Relaxed structures: R-3m KLaO2(10-14) on Ima2 Ca2Al2O5(110)

3 cells of KLaO2(10-14) on 2 of Ca2Al2O5(110), with [12-3-1] along [1-1-1]; the film is strained by −0.9% and −3.1% in the plane and +1.8% along its normal. The learned potential PET-MAD placed the film on the substrate, for up to three pairs of terminations. DFT then relaxed up to 6 Å on each side of the interface, with the rest of the substrate held and the rest of the film rigid, and the same atoms of each slab alone.

The interface (32 Al, 32 Ca, 21 K, 21 La and 122 O atoms), relaxed in r2SCAN+rVV10:
228
Lattice="-2.6071 7.6774 0 -10.4283 0 0 0 0 51.2" pbc="T T F"
O -10.393 2.185 6.552
O -5.082 2.27 6.652
Ca -7.088 1.222 6.818
Ca -3.099 1.309 6.936
Al -10.337 0.573 7.062
O -11.585 7.491 7.668
O -3.831 7.471 7.761
Al -10.734 3.255 7.946
O -9.04 7.233 7.877
Al -5.371 3.307 8.007
O -10.54 4.955 7.979
O -6.425 7.331 7.992
O -4.974 4.983 8.054
Ca -7.726 5.465 8.184
O -2.059 3.001 8.25
O -7.153 3.1 8.271
Ca -2.574 5.311 8.337
Al -10.364 6.591 8.884
Al -5.143 6.596 8.96
O -9.811 2.605 9.334
O -4.553 2.6 9.451
Ca -5.238 0.393 9.661
Al -8.034 2.541 9.725
Al -2.801 2.521 9.82
Ca -10.419 0.449 9.898
O -7.707 0.859 10.007
O -11.701 6.123 10.123
O -2.332 0.898 10.152
O -9.091 5.987 10.182
O -6.446 6.002 10.207
O -3.833 6.101 10.191
O -7.753 3.698 11.016
O -2.48 3.79 10.979
Ca -10.394 4.21 11.021
Ca -5.186 4.202 11.046
Al -7.775 5.643 11.461
Al -2.547 5.69 11.496
O -5.098 0 11.925
Ca -10.372 7.187 11.874
Ca -5.245 7.177 11.921
O -12.864 7.638 12.006
O -11.688 5.337 12.806
O -9.081 5.346 12.781
O -6.474 5.337 12.806
O -3.867 5.346 12.781
O -10.302 2.938 13.016
O -5.088 2.938 13.016
Al -10.634 1.226 13.118
Al -5.42 1.226 13.118
Ca -7.805 3.332 13.342
Ca -2.591 3.332 13.342
O -7.176 1.109 13.428
O -1.962 1.109 13.428
Al -10.378 4.732 14.004
Al -5.164 4.732 14.004
O -9.783 0.677 14.58
O -4.569 0.677 14.58
Ca -7.805 6.133 14.666
Ca -2.591 6.133 14.666
Al -8.027 0.561 14.89
Al -2.813 0.561 14.89
O -10.302 6.526 14.993
O -5.088 6.526 14.993
O -11.688 4.127 15.203
O -9.081 4.118 15.227
O -6.474 4.127 15.203
O -3.867 4.118 15.227
O -7.695 1.784 16.093
O -2.481 1.784 16.093
Ca -10.412 2.295 16.106
Ca -5.198 2.295 16.106
Al -7.771 3.786 16.528
Al -2.557 3.786 16.528
Ca -10.412 5.276 16.95
Ca -5.198 5.276 16.95
O -7.695 5.787 16.963
O -2.481 5.787 16.963
O -9.081 3.454 17.829
O -3.867 3.454 17.829
O -6.474 3.445 17.853
O -1.26 3.445 17.853
O -10.302 1.045 18.064
O -5.088 1.045 18.064
Al -8.027 7.01 18.166
Al -2.813 7.01 18.166
Ca -7.805 1.439 18.39
Ca -2.591 1.439 18.39
O -9.783 6.894 18.476
O -4.569 6.894 18.476
Al -10.378 2.839 19.052
Al -5.164 2.839 19.052
O -12.39 6.462 19.628
O -7.176 6.462 19.628
Ca -7.805 4.24 19.714
Ca -2.591 4.24 19.714
Al -10.634 6.346 19.938
Al -5.42 6.346 19.938
O -10.302 4.633 20.04
O -5.088 4.633 20.04
O -9.081 2.225 20.275
O -6.474 2.234 20.251
O -3.867 2.225 20.275
O -1.26 2.234 20.251
O -10.335 7.586 21.126
Ca -10.425 0.364 21.235
Ca -5.181 0.4 21.159
O -5.063 7.554 21.168
Al -7.777 1.901 21.561
Al -2.549 1.901 21.585
Ca -10.414 3.395 21.968
Ca -5.195 3.371 21.976
O -2.456 3.831 21.977
O -7.711 3.872 22.021
O -3.872 1.571 22.849
O -6.485 1.528 22.872
O -9.088 1.598 22.92
O -1.239 1.604 22.965
O -7.718 6.785 23.047
O -2.434 6.668 23.098
Al -2.764 4.978 23.219
Al -8.061 5.098 23.215
Ca -10.486 7.189 23.336
Ca -5.155 7.215 23.503
O -4.523 4.931 23.557
O -9.819 4.989 23.553
Al -5.172 0.947 24.1
Al -10.365 1.256 24.273
Ca -7.707 2.323 24.677
O -1.931 4.426 24.747
O -7.199 4.546 24.693
Ca -2.728 2.186 24.825
Al -5.428 4.346 24.974
O -5.193 2.646 25.062
Al -10.585 4.468 25.082
O -6.487 0.295 25.237
O -3.891 0.309 25.192
O -9.11 0.309 25.279
O -10.029 2.827 25.289
O -1.188 0.632 25.414
Ca -2.903 6.278 25.796
Ca -7.562 6.319 26.074
O -5.065 5.505 26.18
O -10.264 5.758 26.245
Al -10.39 7.541 26.303
O -7.862 0.874 27.741
La -10.541 1.201 27.711
K -4.866 1.33 27.651
O -2.703 6.463 28.027
O -7.512 5.863 28.378
La -7.604 3.466 28.488
La -5.04 6.07 28.485
O -2.252 0.944 28.615
K -2.568 3.646 28.554
O -10.051 3.248 28.704
O -5.356 3.713 28.67
K -10.527 5.917 28.771
O -7.792 3.62 30.757
O -5.241 6.235 30.895
K -7.66 0.884 31.034
La -2.398 0.968 31.06
O -10.453 1.077 31.1
La -10.221 3.375 31.128
La -7.647 6.098 31.094
K -5.059 3.473 31.214
K -2.437 6.13 31.163
O -2.218 3.384 31.291
O -4.869 0.73 31.363
O -10.019 5.88 31.357
O -2.55 1.055 33.567
O -10.371 3.614 33.567
O -7.764 6.173 33.567
K -10.19 0.891 33.789
La -4.974 0.894 33.788
K -7.583 3.451 33.789
La -2.367 3.454 33.788
La -10.189 6.013 33.788
K -4.976 6.01 33.789
O -7.398 0.731 34.011
O -4.791 3.29 34.011
O -2.184 5.849 34.011
O -5.123 1.022 36.25
O -2.516 3.581 36.25
O -10.337 6.141 36.25
La -7.548 0.862 36.471
K -2.335 0.859 36.472
K -10.156 3.418 36.472
La -4.941 3.421 36.471
K -7.549 5.977 36.472
La -2.334 5.98 36.471
O -9.972 0.698 36.694
O -7.365 3.257 36.694
O -4.758 5.817 36.694
O -7.697 0.99 38.933
O -5.09 3.549 38.933
O -2.483 6.108 38.933
La -10.122 0.829 39.154
K -4.909 0.826 39.155
La -7.515 3.388 39.154
K -2.302 3.385 39.155
K -10.123 5.944 39.155
La -4.908 5.947 39.154
O -2.117 0.665 39.378
O -9.939 3.225 39.378
O -7.332 5.784 39.378
O -10.242 0.937 41.591
O -7.635 3.496 41.591
O -5.028 6.055 41.591
K -7.457 0.781 41.812
K -4.85 3.34 41.812
K -2.243 5.899 41.812
La -2.212 0.761 41.871
La -10.034 3.32 41.871
La -7.426 5.879 41.871
O -4.655 0.618 42.107
O -2.048 3.177 42.107
O -9.869 5.736 42.107
O -2.375 0.904 44.252
O -10.196 3.463 44.252
O -7.589 6.022 44.252
O -7.173 0.552 44.53
La -4.838 0.801 44.456
O -4.566 3.111 44.53
La -2.231 3.36 44.456
O -1.959 5.67 44.53
La -10.053 5.919 44.456
K -10.007 0.711 44.663
K -7.4 3.271 44.663
K -4.793 5.83 44.663

The strained slab of R-3m KLaO2(10-14) alone (21 K, 21 La and 42 O atoms), relaxed in r2SCAN+rVV10:
84
Lattice="-2.6071 7.6774 0 -10.4283 0 0 0 0 30.24" pbc="T T F"
K -5.074 0.958 6.978
K -2.467 3.518 6.978
K -10.288 6.077 6.978
La -10.241 0.894 7.14
O -7.903 1.132 7.053
La -7.634 3.453 7.14
O -5.296 3.692 7.053
La -5.027 6.012 7.14
O -2.689 6.251 7.053
O -2.27 0.774 7.318
O -10.091 3.333 7.318
O -7.484 5.892 7.318
O -10.414 1.061 9.473
O -7.807 3.62 9.473
O -5.2 6.179 9.473
La -2.433 0.927 9.726
La -10.254 3.487 9.726
La -7.647 6.046 9.726
K -7.628 0.907 9.78
K -5.021 3.466 9.78
K -2.413 6.025 9.78
O -4.833 0.747 9.976
O -2.226 3.306 9.976
O -10.047 5.866 9.976
O -2.539 1.027 12.215
O -10.36 3.586 12.215
O -7.753 6.146 12.215
K -10.179 0.864 12.437
La -4.964 0.866 12.436
K -7.572 3.423 12.437
La -2.357 3.426 12.436
La -10.178 5.985 12.436
K -4.965 5.982 12.437
O -7.388 0.703 12.659
O -4.78 3.262 12.659
O -2.174 5.821 12.659
O -5.112 0.994 14.898
O -2.505 3.554 14.898
O -10.326 6.113 14.898
La -7.537 0.834 15.119
K -2.324 0.831 15.12
K -10.146 3.39 15.12
La -4.93 3.393 15.119
K -7.539 5.949 15.12
La -2.323 5.952 15.119
O -9.961 0.67 15.342
O -7.354 3.23 15.342
O -4.747 5.789 15.342
O -7.686 0.962 17.581
O -5.079 3.521 17.581
O -2.472 6.08 17.581
La -10.111 0.801 17.802
K -4.898 0.798 17.803
La -7.504 3.36 17.802
K -2.291 3.357 17.803
K -10.112 5.916 17.803
La -4.897 5.919 17.802
O -2.107 0.638 18.026
O -9.928 3.197 18.026
O -7.321 5.756 18.026
O -10.232 0.909 20.239
O -7.625 3.468 20.239
O -5.018 6.027 20.239
La -2.202 0.733 20.519
K -7.446 0.753 20.46
La -10.023 3.292 20.519
K -4.839 3.312 20.46
La -7.416 5.851 20.519
K -2.232 5.871 20.46
O -4.644 0.59 20.755
O -2.037 3.149 20.755
O -9.858 5.708 20.755
O -2.364 0.876 22.9
O -10.185 3.435 22.9
O -7.578 5.994 22.9
La -4.828 0.773 23.104
La -2.221 3.332 23.104
La -10.042 5.891 23.104
O -7.162 0.524 23.178
O -4.555 3.083 23.178
O -1.948 5.642 23.178
K -9.996 0.684 23.311
K -7.389 3.243 23.311
K -4.782 5.802 23.311
